Relaxed point defects in GeZn15Te16 (I-43m)

Each is one defect in a periodic cell, named by the atoms that it adds and removes. Nearby atoms may have rearranged, and its site needn't be the most stable one. Unless it was free, the lattice is the bulk crystal's, which may come from another functional.

Te in place of one Zn atom (Ge2Te33Zn29, charge +4), loosely relaxed in r2SCAN+rVV10:
64
Lattice="0 0 -12.2378 0 12.2378 0 12.2378 0 0" pbc="T T T"
Zn 6.137 0.02 -12.224
Zn 9.174 3.099 -12.184
Zn 3.118 9.194 -12.19
Te 1.522 1.486 -10.758
Te 7.573 7.67 -10.798
Te 7.674 1.546 -10.697
Te 4.613 4.565 -10.702
Te 10.702 4.623 -10.714
Te 1.585 7.644 -10.714
Te 4.616 10.72 -10.692
Te 10.732 10.687 -10.667
Zn 9.129 6.214 -9.314
Zn 12.138 2.993 -9.248
Zn 6.128 3.059 -9.182
Zn 3.143 6.146 -9.225
Zn 6.189 9.211 -9.204
Zn 0.231 9.259 -9.194
Zn 3.1 12.202 -9.159
Zn 9.173 0.058 -9.143
Te 1.704 4.377 -7.864
Te 10.542 7.961 -7.944
Te 4.612 1.538 -7.676
Te 7.629 10.756 -7.663
Te 10.702 1.527 -7.618
Te 7.681 4.625 -7.619
Te 4.603 7.684 -7.593
Te 1.613 10.731 -7.583
Te 11.59 5.545 -6.694
Zn 0.014 0.002 -6.111
Zn 3.145 3.016 -6.096
Ge 6.134 6.134 -6.11
Zn 9.174 9.311 -6.133
Zn 6.068 12.215 -6.127
Zn 9.13 2.93 -6.032
Zn 3.003 9.197 -5.906
Te 7.576 1.446 -4.574
Te 1.588 1.527 -4.597
Te 4.605 4.649 -4.558
Te 1.455 7.628 -4.614
Te 7.686 7.655 -4.584
Te 10.725 10.723 -4.571
Te 4.603 10.724 -4.549
Te 10.541 4.294 -4.279
Zn 0.013 9.135 -3.107
Zn 9.171 12.209 -3.076
Zn 3.116 0.049 -3.045
Zn 0.233 3.046 -2.983
Zn 6.188 3.036 -3.032
Zn 3.005 6.335 -3.046
Zn 6.097 9.239 -3.005
Zn 9.175 6.108 -2.93
Te 10.733 1.573 -1.554
Te 4.614 1.551 -1.521
Te 7.628 4.577 -1.488
Te 1.612 4.658 -1.511
Te 4.605 7.693 -1.519
Te 10.726 7.672 -1.519
Te 1.526 10.698 -1.541
Te 7.677 10.729 -1.512
Zn 3.1 3.086 -0.041
Zn 0.012 6.13 -0.003
Zn 6.068 6.113 -0.028
Zn 9.171 9.167 -0.033
Ge 12.202 12.21 -0.029

Zn in place of one Te atom (Ge2Te31Zn31, charge +2), loosely relaxed in r2SCAN+rVV10:
64
Lattice="0 0 -12.2378 0 12.2378 0 12.2378 0 0" pbc="T T T"
Zn 9.179 3.016 -12.228
Zn 6.141 6.143 -12.234
Zn 3.016 9.182 -12.225
Ge 0.119 0.124 -12.122
Te 7.635 1.481 -10.752
Te 1.481 7.635 -10.753
Te 10.677 10.678 -10.795
Te 10.774 4.516 -10.748
Te 7.659 7.659 -10.696
Te 4.517 10.775 -10.749
Te 4.639 4.638 -10.621
Zn 1.654 1.639 -10.533
Zn 9.175 0 -9.22
Zn 6.207 3.04 -9.183
Zn 9.276 6.122 -9.24
Zn 3.041 6.206 -9.184
Zn 0.004 9.178 -9.219
Zn 6.121 9.278 -9.24
Zn 12.225 3.209 -9.006
Zn 3.211 12.232 -9.009
Te 7.889 4.469 -7.765
Te 4.469 7.89 -7.766
Te 10.762 1.472 -7.709
Te 10.735 7.65 -7.678
Te 7.649 10.733 -7.676
Te 1.475 10.77 -7.709
Te 4.642 1.607 -7.588
Te 1.607 4.638 -7.59
Ge 5.97 5.97 -6.261
Zn 9.129 9.128 -6.177
Zn 9.274 2.993 -6.111
Zn 12.236 6.142 -6.089
Zn 2.993 9.276 -6.112
Zn 6.142 12.236 -6.087
Zn 12.199 12.201 -6.115
Zn 3.052 3.05 -6.023
Te 1.478 1.48 -4.604
Te 7.659 1.536 -4.574
Te 10.73 4.557 -4.583
Te 7.596 7.596 -4.634
Te 1.536 7.66 -4.574
Te 4.557 10.73 -4.582
Te 10.653 10.654 -4.643
Te 4.47 4.47 -4.335
Zn 12.236 3.01 -3.063
Zn 9.127 6.054 -3.097
Zn 6.054 9.127 -3.098
Zn 12.138 9.123 -3.105
Zn 9.123 12.139 -3.106
Zn 3.007 12.234 -3.064
Zn 6.124 2.988 -2.956
Zn 2.987 6.124 -2.956
Te 10.669 1.438 -1.561
Te 10.654 7.588 -1.572
Te 1.436 10.67 -1.56
Te 7.588 10.655 -1.573
Te 4.523 1.461 -1.47
Te 1.463 4.522 -1.466
Te 7.648 4.552 -1.496
Te 4.551 7.65 -1.496
Zn 3.259 3.255 -0.065
Zn 9.129 9.129 -0.088
Zn 12.2 6.12 -0.02
Zn 6.12 12.201 -0.021

Zn in place of one Te atom (Ge2Te31Zn31, charge +4), relaxed in r2SCAN+rVV10:
64
Lattice="0 0 -12.2378 0 12.2378 0 12.2378 0 0" pbc="T T T"
Zn 9.208 3.056 -12.228
Zn 3.062 9.208 -12.228
Ge 0.003 0.003 -12.02
Zn 4.553 4.501 -10.753
Te 7.622 1.549 -10.737
Te 1.769 1.771 -10.711
Te 10.692 4.592 -10.711
Te 1.547 7.625 -10.74
Te 7.596 7.596 -10.688
Te 10.504 10.508 -10.651
Te 4.593 10.696 -10.712
Zn 3.082 0 -9.213
Zn 12.235 3.082 -9.214
Zn 9.237 6.187 -9.214
Zn 12.224 9.141 -9.17
Zn 6.185 9.238 -9.217
Zn 9.136 12.224 -9.167
Zn 6.201 2.941 -9.067
Zn 2.9 6.224 -9.033
Te 10.715 1.517 -7.719
Te 1.519 10.717 -7.72
Te 4.578 1.52 -7.649
Te 1.513 4.569 -7.638
Te 7.661 4.614 -7.641
Te 10.718 7.626 -7.629
Te 4.616 7.658 -7.643
Te 7.623 10.715 -7.627
Zn 0 -0.001 -6.156
Zn 3.042 3.033 -6.164
Zn 9.217 9.217 -6.182
Zn 9.258 2.986 -6.082
Ge 6.124 6.121 -6.101
Zn 12.227 6.132 -6.079
Zn 2.987 9.258 -6.083
Zn 6.132 12.231 -6.082
Te 1.534 1.532 -4.616
Te 7.683 1.509 -4.602
Te 4.59 4.592 -4.6
Te 10.713 4.562 -4.593
Te 7.646 7.648 -4.58
Te 1.51 7.683 -4.602
Te 4.562 10.716 -4.594
Te 10.708 10.708 -4.607
Zn 3.049 0.036 -3.068
Zn 0.037 3.05 -3.071
Zn 6.206 3.022 -3.073
Zn 3.023 6.209 -3.07
Zn 12.207 9.196 -3.058
Zn 9.196 12.206 -3.058
Zn 9.205 6.042 -3.031
Zn 6.042 9.207 -3.031
Te 4.63 1.54 -1.583
Te 1.535 4.634 -1.583
Te 10.694 7.629 -1.555
Te 7.629 10.694 -1.554
Te 10.729 1.522 -1.532
Te 7.63 4.553 -1.504
Te 4.56 7.626 -1.499
Te 1.522 10.727 -1.53
Zn 3.108 3.115 -0.184
Zn 9.079 9.079 -0.072
Zn 12.217 6.1 -0.013
Zn 6.165 6.153 -0.038
Zn 6.1 12.223 -0.016

Zn in place of one Te atom (Ge2Te31Zn31, charge -2), relaxed in r2SCAN+rVV10:
64
Lattice="0 0 -12.2378 0 12.2378 0 12.2378 0 0" pbc="T T T"
Zn 2.747 2.744 -12.236
Zn 9.224 9.225 -12.176
Ge 1.177 1.183 -11.065
Te 7.625 1.469 -10.772
Te 4.539 4.538 -10.773
Te 10.682 4.548 -10.768
Te 1.467 7.625 -10.771
Te 4.547 10.685 -10.77
Te 10.775 10.774 -10.787
Te 7.638 7.642 -10.722
Zn 2.56 2.564 -9.643
Zn 12.213 2.742 -9.501
Zn 2.738 12.214 -9.507
Zn 9.217 6.098 -9.25
Zn 6.093 9.221 -9.25
Zn 6.101 2.995 -9.244
Zn 2.994 6.099 -9.246
Zn 12.147 9.197 -9.248
Zn 9.196 12.146 -9.249
Te 7.786 4.434 -7.804
Te 4.432 7.786 -7.806
Te 4.536 1.466 -7.704
Te 10.685 1.472 -7.693
Te 1.464 4.537 -7.702
Te 10.689 7.619 -7.676
Te 1.472 10.689 -7.694
Te 7.617 10.691 -7.678
Ge 6.021 6.022 -6.216
Zn 9.182 9.184 -6.15
Zn 12.186 12.188 -6.157
Zn 2.993 2.993 -6.138
Zn 9.218 2.988 -6.14
Zn 12.221 6.127 -6.111
Zn 2.988 9.22 -6.144
Zn 6.126 12.225 -6.114
Te 1.467 1.466 -4.613
Te 7.634 1.518 -4.597
Te 10.69 4.563 -4.618
Te 1.519 7.636 -4.599
Te 7.666 7.663 -4.576
Te 4.567 10.688 -4.622
Te 10.68 10.682 -4.585
Te 4.433 4.431 -4.452
Zn 9.181 6.089 -3.053
Zn 6.094 9.181 -3.056
Zn 9.225 0.065 -3.015
Zn 6.091 2.988 -3.013
Zn 12.149 2.991 -3.036
Zn 2.989 6.092 -3.014
Zn 0.062 9.223 -3.015
Zn 2.993 12.143 -3.041
Te 10.681 7.654 -1.557
Te 7.656 10.682 -1.558
Te 10.779 1.447 -1.459
Te 4.545 1.47 -1.547
Te 1.473 4.546 -1.546
Te 7.615 4.564 -1.547
Te 4.568 7.616 -1.549
Te 1.449 10.775 -1.462
Zn 9.196 2.99 -0.094
Zn 12.186 6.082 -0.052
Zn 2.992 9.193 -0.095
Zn 6.084 12.187 -0.052
Zn 6.125 6.124 -0.009

Zn in place of one Te atom (Ge2Te31Zn31, charge -4), relaxed in r2SCAN+rVV10:
64
Lattice="0 0 -12.2378 0 12.2378 0 12.2378 0 0" pbc="T T T"
Zn 9.142 3.193 -12.225
Zn 6.012 6.01 -12.224
Zn 3.192 9.141 -12.223
Zn 9.225 9.223 -12.129
Zn 3.474 3.47 -11.395
Te 7.742 1.435 -10.795
Te 1.433 7.743 -10.794
Te 7.67 7.668 -10.75
Te 1.545 1.545 -10.669
Te 10.743 4.632 -10.689
Te 4.631 10.741 -10.688
Zn 5.002 5.003 -10.425
Te 10.637 10.637 -10.421
Zn 5.805 2.892 -9.702
Zn 2.889 5.803 -9.705
Zn 9.129 6.129 -9.168
Zn 6.13 9.127 -9.167
Zn 12.221 3.023 -9.122
Zn 3.021 12.221 -9.122
Zn 9.128 0.042 -9.039
Zn 0.04 9.128 -9.038
Ge 4.944 4.948 -7.917
Te 7.693 4.406 -7.833
Te 4.404 7.696 -7.831
Te 4.589 1.489 -7.616
Te 1.49 4.589 -7.616
Te 10.682 7.631 -7.588
Te 7.631 10.682 -7.588
Te 10.678 1.559 -7.536
Te 1.559 10.677 -7.535
Zn 0.035 0.035 -6.058
Zn 6.122 0.001 -6.092
Zn 3.165 3.163 -6.05
Zn 0.001 6.124 -6.093
Zn 9.121 3.193 -6.026
Zn 3.192 9.121 -6.022
Zn 9.147 9.147 -5.991
Te 7.528 7.53 -4.768
Te 7.607 1.566 -4.552
Te 1.565 7.605 -4.551
Te 1.567 1.567 -4.543
Te 4.646 4.646 -4.493
Te 10.73 4.658 -4.531
Te 4.655 10.732 -4.529
Te 10.733 10.731 -4.542
Zn 9.115 6.267 -3.128
Zn 6.265 9.116 -3.128
Zn 3.226 0.133 -3.02
Zn 9.187 0.081 -3.045
Zn 6.043 3.084 -2.952
Zn 0.133 3.231 -3.024
Zn 3.084 6.042 -2.951
Zn 0.081 9.185 -3.043
Te 10.641 1.774 -1.631
Te 7.675 4.674 -1.57
Te 4.674 7.675 -1.569
Te 1.77 10.64 -1.627
Te 10.693 7.716 -1.542
Te 7.718 10.693 -1.542
Te 4.562 1.638 -1.35
Te 1.638 4.561 -1.35
Zn 12.231 6.138 -0.083
Zn 6.138 12.229 -0.082
Ge 12.149 12.152 -0.035

Zn in place of one Te atom (Ge2Te31Zn31, charge +1, atomic moments summing to 0.5 μB), relaxed in r2SCAN+rVV10:
64
Lattice="0 0 -12.2378 0 12.2378 0 12.2378 0 0" pbc="T T T"
Zn 9.172 3.027 -12.227
Zn 6.13 6.13 -12.219
Zn 3.029 9.172 -12.225
Ge 0.161 0.16 -12.038
Te 10.694 4.588 -10.758
Te 4.587 10.696 -10.757
Te 10.695 10.693 -10.756
Te 7.636 1.481 -10.744
Te 1.482 7.634 -10.745
Te 7.662 7.663 -10.706
Te 4.623 4.622 -10.61
Zn 1.62 1.619 -10.448
Zn 3.144 0.056 -9.252
Zn 0.062 3.155 -9.254
Zn 9.192 0.03 -9.18
Zn 6.183 3.016 -9.157
Zn 9.244 6.146 -9.221
Zn 3.02 6.183 -9.158
Zn 0.032 9.189 -9.18
Zn 6.145 9.246 -9.221
Te 7.868 4.47 -7.755
Te 4.472 7.869 -7.754
Te 10.79 1.531 -7.725
Te 10.734 7.653 -7.664
Te 7.654 10.734 -7.664
Te 1.529 10.785 -7.72
Te 4.612 1.544 -7.622
Te 1.549 4.614 -7.619
Ge 5.969 5.969 -6.237
Zn 9.144 9.144 -6.166
Zn 12.211 12.211 -6.157
Zn 6.127 0.008 -6.091
Zn 3.036 3.031 -6.088
Zn 9.278 2.99 -6.116
Zn 0.008 6.128 -6.091
Zn 2.992 9.277 -6.112
Te 1.48 1.48 -4.606
Te 7.657 1.537 -4.57
Te 10.726 4.556 -4.573
Te 7.608 7.608 -4.624
Te 1.536 7.658 -4.568
Te 4.557 10.727 -4.571
Te 10.674 10.675 -4.645
Te 4.438 4.438 -4.355
Zn 3.008 0.001 -3.05
Zn -0.001 3.006 -3.052
Zn 9.127 6.057 -3.09
Zn 6.057 9.127 -3.088
Zn 12.168 9.153 -3.097
Zn 9.151 12.168 -3.097
Zn 6.102 2.983 -2.959
Zn 2.982 6.102 -2.959
Te 10.658 7.61 -1.584
Te 7.608 10.66 -1.583
Te 10.683 1.449 -1.534
Te 7.628 4.551 -1.506
Te 4.551 7.628 -1.505
Te 1.451 10.683 -1.532
Te 4.521 1.461 -1.444
Te 1.457 4.523 -1.446
Zn 9.152 9.154 -0.07
Zn 3.203 3.21 -0.006
Zn 12.178 6.132 -0.014
Zn 6.13 12.181 -0.013

Zn in place of one Te atom (Ge2Te31Zn31, charge +3, atomic moments summing to 0.7 μB), relaxed in r2SCAN+rVV10:
64
Lattice="0 0 -12.2378 0 12.2378 0 12.2378 0 0" pbc="T T T"
Zn 9.208 3.057 -12.229
Zn 3.06 9.208 -12.229
Ge 0.002 0.003 -12.019
Te 7.633 1.52 -10.759
Te 1.516 7.635 -10.763
Te 1.775 1.777 -10.699
Zn 4.574 4.51 -10.734
Te 10.713 4.588 -10.728
Te 7.594 7.593 -10.679
Te 10.495 10.501 -10.655
Te 4.585 10.719 -10.728
Zn 3.095 0.012 -9.198
Zn 0.006 3.095 -9.201
Zn 9.246 6.157 -9.222
Zn 12.218 9.145 -9.168
Zn 6.155 9.248 -9.228
Zn 9.139 12.221 -9.164
Zn 6.271 2.905 -9.048
Zn 2.872 6.288 -9.024
Te 10.734 1.506 -7.723
Te 7.758 4.553 -7.699
Te 4.554 7.757 -7.703
Te 1.508 10.734 -7.724
Te 4.585 1.54 -7.637
Te 1.533 4.577 -7.63
Te 10.711 7.627 -7.63
Te 7.624 10.709 -7.63
Zn 12.234 12.232 -6.155
Zn 3.048 3.042 -6.109
Zn 9.268 2.985 -6.111
Ge 6.105 6.103 -6.121
Zn 12.228 6.134 -6.08
Zn 9.196 9.196 -6.148
Zn 2.988 9.268 -6.111
Zn 6.135 12.23 -6.083
Te 1.516 1.515 -4.611
Te 7.686 1.517 -4.606
Te 10.713 4.56 -4.595
Te 1.518 7.687 -4.605
Te 4.561 10.717 -4.596
Te 10.71 10.71 -4.613
Te 4.537 4.537 -4.502
Te 7.675 7.676 -4.534
Zn 3.053 0.037 -3.072
Zn 6.187 3.018 -3.068
Zn 0.037 3.054 -3.074
Zn 3.02 6.188 -3.066
Zn 12.204 9.19 -3.064
Zn 9.189 12.204 -3.063
Zn 9.196 6.056 -3.043
Zn 6.055 9.196 -3.043
Te 4.629 1.53 -1.568
Te 1.527 4.63 -1.569
Te 10.691 7.627 -1.556
Te 7.625 10.691 -1.556
Te 10.728 1.522 -1.539
Te 7.632 4.551 -1.503
Te 4.555 7.628 -1.498
Te 1.521 10.727 -1.537
Zn 3.116 3.121 -0.172
Zn 9.069 9.069 -0.072
Zn 12.21 6.103 -0.027
Zn 6.165 6.155 -0.038
Zn 6.104 12.214 -0.028

Zn in place of one Te atom (Ge2Te31Zn31, charge -3, atomic moments summing to 0.5 μB), loosely relaxed in r2SCAN+rVV10:
64
Lattice="0 0 -12.2378 0 12.2378 0 12.2378 0 0" pbc="T T T"
Zn 9.209 3.118 -12.23
Zn 9.027 9.025 -12.165
Zn 3.115 9.212 -12.23
Ge 0.097 0.098 -11.954
Te 7.756 1.459 -10.749
Te 1.926 1.925 -10.676
Te 10.751 4.615 -10.686
Te 7.462 7.465 -10.745
Te 1.461 7.757 -10.749
Te 4.615 10.75 -10.686
Te 10.524 10.523 -10.596
Zn 4.654 4.654 -10.417
Zn 6.244 3.103 -9.391
Zn 3.124 6.265 -9.392
Zn 9.119 6.099 -9.17
Zn 6.102 9.123 -9.168
Zn 3.128 0.13 -9.147
Zn 0.133 3.13 -9.147
Zn 12.204 9.178 -9.091
Zn 9.18 12.204 -9.092
Ge 4.836 4.837 -7.987
Te 10.775 1.539 -7.673
Te 1.537 10.774 -7.67
Te 7.758 4.528 -7.599
Te 10.667 7.637 -7.608
Te 4.536 7.765 -7.589
Te 7.641 10.668 -7.606
Te 4.691 1.51 -7.54
Te 1.518 4.694 -7.545
Zn 0.014 0.016 -6.1
Zn 9.256 3.047 -6.079
Zn 3.045 9.258 -6.077
Zn 3.142 3.142 -6.028
Zn 12.182 6.144 -6.04
Zn 9.111 9.109 -6.002
Zn 6.145 12.178 -6.038
Te 7.519 7.518 -4.702
Te 1.544 1.544 -4.574
Te 7.704 1.499 -4.565
Te 1.498 7.705 -4.563
Te 10.71 10.71 -4.577
Te 10.708 4.597 -4.502
Te 4.656 4.655 -4.524
Te 4.595 10.711 -4.501
Zn 6.133 3.069 -3.08
Zn 3.069 6.133 -3.08
Zn 9.084 6.2 -3.093
Zn 6.199 9.086 -3.095
Zn 3.116 0.079 -3.028
Zn 0.078 3.118 -3.03
Zn 12.223 9.203 -3.003
Zn 9.202 12.225 -3.004
Te 4.643 1.572 -1.505
Te 10.735 1.595 -1.535
Te 1.574 4.642 -1.506
Te 7.654 4.59 -1.523
Te 4.586 7.66 -1.527
Te 10.663 7.652 -1.518
Te 1.593 10.736 -1.535
Te 7.653 10.661 -1.519
Zn 6.145 0.001 -0.02
Zn 3.6 3.595 -0.019
Zn 5.746 5.756 -0.018
Zn 0.003 6.143 -0.019

Ge in place of one Zn atom (Ge3Te32Zn29, charge +2), relaxed in r2SCAN+rVV10:
64
Lattice="0 0 -12.2378 0 12.2378 0 12.2378 0 0" pbc="T T T"
Zn 3.102 3.062 -12.234
Zn 9.157 3.12 -12.211
Zn 6.051 6.11 -12.237
Zn 3.1 9.184 -12.214
Te 1.552 7.623 -10.771
Te 1.504 1.514 -10.728
Te 7.694 1.494 -10.745
Te 4.595 4.566 -10.658
Te 10.744 4.598 -10.735
Te 7.603 7.627 -10.732
Te 4.599 10.747 -10.741
Te 10.667 10.573 -10.557
Zn 9.23 6.153 -9.267
Zn 3.103 0.008 -9.182
Zn 6.214 3.047 -9.196
Zn 12.203 3.067 -9.176
Zn 3.092 6.177 -9.201
Zn 0.219 9.195 -9.198
Zn 6.148 9.247 -9.238
Zn 9.16 0.03 -9.12
Te 7.906 4.482 -7.76
Te 4.494 7.848 -7.758
Te 10.686 7.833 -7.805
Te 4.593 1.586 -7.677
Te 1.573 4.583 -7.66
Te 10.746 1.509 -7.643
Te 7.611 10.741 -7.643
Te 1.556 10.773 -7.642
Ge 6.045 6.008 -6.232
Zn 6.049 0.006 -6.135
Zn 3.09 3.043 -6.065
Zn 9.228 2.974 -6.088
Ge 12.064 6.092 -6.149
Zn 3.031 9.244 -6.119
Zn 9.142 9.236 -6.125
Zn 12.219 12.22 -6.121
Te 1.552 1.471 -4.619
Te 7.601 1.509 -4.614
Te 1.506 7.636 -4.606
Te 7.689 7.639 -4.602
Te 4.58 10.691 -4.564
Te 10.695 10.714 -4.598
Te 10.685 4.437 -4.408
Te 4.494 4.483 -4.392
Zn 3.099 0.026 -3.058
Zn 9.149 0.003 -3.1
Zn 6.156 9.177 -3.065
Zn 12.172 9.169 -3.072
Zn 0.219 3.044 -3.048
Zn 6.149 3.004 -2.993
Zn 3.031 6.124 -2.997
Zn 9.143 6.117 -3.003
Te 10.668 1.685 -1.668
Te 4.58 7.68 -1.551
Te 1.53 10.689 -1.551
Te 4.595 1.504 -1.498
Te 1.556 4.6 -1.47
Te 7.611 4.6 -1.5
Te 10.696 7.643 -1.526
Te 7.68 10.709 -1.532
Zn 12.222 6.118 -0.022
Zn 9.149 9.142 0
Zn 6.143 12.231 -0.017
Ge 12.065 12.21 -0.03

Te in place of one Ge atom (Ge3Te65Zn60, charge +2), relaxed in r2SCAN+rVV10:
128
Lattice="-12.2378 -12.2378 0 -12.2378 0 -12.2378 0 -12.2378 -12.2378" pbc="T T T"
Zn -21.429 -21.433 -24.359
Te -22.955 -22.958 -22.967
Te -19.869 -19.871 -22.931
Te -16.878 -16.881 -22.947
Te -14.005 -14.024 -22.653
Zn -21.439 -24.367 -21.445
Zn -24.365 -21.441 -21.444
Te -19.949 -16.738 -19.972
Te -19.876 -22.941 -19.875
Te -22.938 -19.874 -19.875
Te -16.753 -19.937 -19.95
Te -13.756 -16.842 -19.86
Te -16.842 -13.756 -19.859
Te -10.676 -13.727 -19.88
Te -13.731 -10.68 -19.885
Zn -15.246 -15.248 -18.379
Zn -12.238 -12.237 -18.366
Zn -6.152 -12.24 -18.382
Zn -9.211 -9.212 -18.389
Zn -12.233 -18.352 -18.349
Ge -18.362 -18.339 -18.302
Zn -9.204 -15.26 -18.334
Zn -18.357 -12.236 -18.349
Zn -15.26 -9.207 -18.335
Te -16.886 -22.94 -16.881
Te -22.934 -16.891 -16.885
Te -13.764 -19.864 -16.838
Te -10.702 -16.83 -16.829
Te -19.871 -13.766 -16.835
Te -7.638 -13.77 -16.82
Te -13.747 -13.748 -16.819
Te -16.83 -10.705 -16.829
Te -10.718 -10.719 -16.827
Te -13.769 -7.64 -16.822
Te -19.994 -20.004 -16.721
Te -16.703 -16.706 -16.722
Zn -24.466 -15.382 -15.387
Zn -15.26 -18.371 -15.258
Zn -9.205 -18.335 -15.261
Zn -18.368 -15.262 -15.262
Zn -12.266 -15.331 -15.322
Zn -15.332 -12.272 -15.325
Zn -9.147 -12.201 -15.329
Zn -18.331 -9.212 -15.26
Zn -6.099 -9.216 -15.264
Zn -12.199 -9.146 -15.329
Zn -9.209 -6.109 -15.268
Zn -6.121 -15.241 -15.243
Zn -15.243 -6.129 -15.247
Te -13.974 -22.682 -14.028
Te -22.701 -13.976 -14.01
Te -16.847 -19.867 -13.763
Te -19.869 -16.846 -13.768
Te -7.635 -16.823 -13.772
Te -10.64 -13.83 -13.826
Te -13.839 -10.632 -13.835
Te -16.828 -7.635 -13.772
Te -10.671 -19.879 -13.721
Te -13.748 -16.831 -13.741
Te -16.832 -13.748 -13.741
Te -4.563 -13.744 -13.742
Te -19.88 -10.674 -13.723
Te -7.644 -10.724 -13.742
Te -10.724 -7.642 -13.742
Te -13.745 -4.571 -13.748
Zn -15.329 -15.33 -12.269
Zn -9.148 -9.149 -12.266
Zn -12.236 -18.375 -12.228
Zn -6.148 -18.383 -12.237
Zn -9.146 -15.331 -12.202
Zn -18.376 -12.235 -12.228
Ge -12.247 -12.234 -12.226
Zn -6.108 -12.24 -12.231
Zn -15.336 -9.146 -12.203
Zn -3.092 -9.102 -12.181
Zn -12.244 -6.109 -12.23
Zn -6.118 -6.116 -12.228
Zn -15.361 -3.13 -12.229
Zn -9.098 -3.097 -12.177
Te -13.738 -19.893 -10.678
Te -16.831 -16.831 -10.706
Te -10.709 -16.832 -10.707
Te -7.64 -13.761 -10.712
Te -19.892 -13.736 -10.681
Te -16.834 -10.706 -10.705
Te -4.583 -10.703 -10.706
Te -13.765 -7.644 -10.709
Te -7.643 -7.646 -10.707
Te -10.703 -4.588 -10.706
Te -13.845 -13.843 -10.623
Te -10.635 -10.634 -10.627
Zn -9.195 -18.38 -9.194
Zn -15.26 -18.332 -9.212
Zn -18.331 -15.258 -9.216
Zn -6.078 -15.267 -9.209
Zn -18.379 -9.192 -9.187
Zn -6.136 -9.198 -9.201
Zn -15.272 -6.085 -9.201
Zn -9.199 -6.143 -9.204
Zn -12.198 -15.333 -9.145
Zn -9.142 -12.275 -9.148
Zn -15.336 -12.198 -9.145
Zn -3.097 -12.164 -9.094
Zn -12.276 -9.144 -9.145
Zn -12.147 -3.104 -9.082
Te -4.522 -7.703 -7.708
Te -7.712 -4.515 -7.72
Te -13.766 -16.83 -7.641
Te -16.833 -13.767 -7.639
Te -10.714 -13.756 -7.64
Te -13.762 -10.711 -7.638
Te -7.638 -10.71 -7.644
Te -10.709 -7.64 -7.643
Zn -9.209 -9.212 -6.156
Zn -9.197 -15.278 -6.102
Zn -15.238 -15.239 -6.147
Zn -12.241 -12.238 -6.108
Zn -15.281 -9.195 -6.095
Zn -0.003 -6.152 -6.147
Ge -6.108 -6.096 -6.076
Te -13.748 -13.753 -4.577
Te -10.707 -10.706 -4.594
Te -7.735 -7.74 -4.509
Te -4.465 -4.465 -4.482
Zn -15.369 -12.233 -3.145
Zn -9.078 -12.142 -3.106
Zn -12.136 -9.068 -3.113
Te -0.587 -0.575 -0.556
